Relaxed structures from a DFT study of the etch step (*O)3SiF + CH3F(g) → (*O)2SiF2 + *OCH3 (CH3F breaking the Si-O back bond) on α-cristobalite SiO2(101) with 4.9 F per nm²

They can include metastable forms, forms that only their symmetry keeps from distorting, and reference structures, such as a clean host or a free molecule. Many lattices were held, and may come from another functional. Learned potentials proposed many of the starting structures, and made any amorphous part.

A slab (1 C, 9 F, 11 H, 56 O and 32 Si atoms), relaxed in r2SCAN+rVV10 with the first 40 atoms held:
109
Lattice="12.8567 0 0 -2.0524 12.6918 0 0 0 22.5" pbc="T T F"
H 7.08 2.814 6
H 3.353 5.987 6
H -0.375 9.16 6
H 8.755 12.333 6
H 1.73 0.184 6.474
H 10.859 3.357 6.474
H 7.132 6.53 6.474
H 3.405 9.703 6.474
O 5.86 1.102 7.332
O 2.133 4.275 7.332
O 11.262 7.448 7.332
O 7.535 10.621 7.332
Si 6.589 2.542 7.355
Si 2.862 5.715 7.355
Si -0.866 8.888 7.355
Si 8.264 12.061 7.355
Si 2.254 0.294 7.843
O 9.266 0.518 7.774
Si 11.383 3.467 7.843
O 5.539 3.691 7.774
Si 7.656 6.64 7.843
O 1.812 6.864 7.774
Si 3.929 9.813 7.843
O 10.942 10.037 7.774
O 0 2.816 7.898
O 9.129 5.989 7.898
O 5.402 9.162 7.898
O 1.675 12.335 7.898
Si 5.232 0.017 8.345
O 2.383 1.84 8.29
Si 1.505 3.19 8.345
O 11.512 5.013 8.29
Si 10.634 6.363 8.345
O 7.785 8.186 8.29
Si 6.907 9.536 8.345
O 4.058 11.358 8.29
O 7.806 2.577 8.414
O 4.078 5.75 8.414
O 0.351 8.923 8.414
O 9.48 12.096 8.414
Si 9.099 1.712 8.848
Si 5.376 4.893 8.844
Si 1.647 8.06 8.845
Si 10.772 11.238 8.844
O 10.407 2.666 8.861
O 6.679 5.85 8.866
O 2.951 9.02 8.87
O -0.773 12.186 8.869
O 1.57 3.867 9.811
O 10.722 7.04 9.809
O 6.944 10.162 9.841
O 5.265 0.609 9.858
O 8.899 1.103 10.334
O 5.189 4.294 10.331
O 1.449 7.406 10.306
O 10.503 10.669 10.33
O 9.255 5.465 11.237
Si 4.687 0.372 11.349
O 0.396 2.117 11.298
Si 1.052 3.588 11.308
Si 10.136 6.81 11.289
O 5.629 8.54 11.398
Si 6.431 9.944 11.354
O 1.841 11.655 11.36
Si 9.632 1.426 11.735
O 3.7 1.592 11.724
O -0.057 4.681 11.725
O 9.163 8.022 11.689
O -0.246 10.088 11.743
O 11.082 0.707 11.775
Si 5.834 4.478 11.804
Si 2.044 7.593 11.798
Si -1.676 10.819 11.789
O 5.49 11.178 11.784
O 9.848 3.029 11.888
O 7.307 3.816 11.861
O 3.539 6.985 11.885
Si 8.828 4.238 12.174
O 5.962 6.044 12.185
O 2.108 9.151 12.165
O -1.451 12.366 12.191
Si 12.585 1.018 12.254
Si 5.042 7.36 12.323
Si 1.224 10.481 12.278
O 2.275 3.687 12.357
O 11.325 6.736 12.375
O 7.637 9.97 12.422
O 5.859 0.334 12.477
Si 3.552 2.8 12.786
O 4.874 3.713 12.848
Si -0.229 5.884 12.787
O 1.084 6.809 12.827
Si 8.957 9.15 12.816
O 10.228 10.129 12.89
O 8.725 0.926 12.97
Si 4.657 11.769 13.022
F 3.645 10.637 13.465
F 12.578 1.569 13.732
F 8.956 4.665 13.687
F 5.074 7.839 13.821
F 1.065 10.986 13.76
F 3.31 2.216 14.222
F -0.453 5.297 14.224
F 8.764 8.494 14.228
C 9.219 1.239 14.297
H 9.938 2.062 14.267
F 5.398 11.993 14.383
H 9.694 0.355 14.723
H 8.37 1.53 14.912
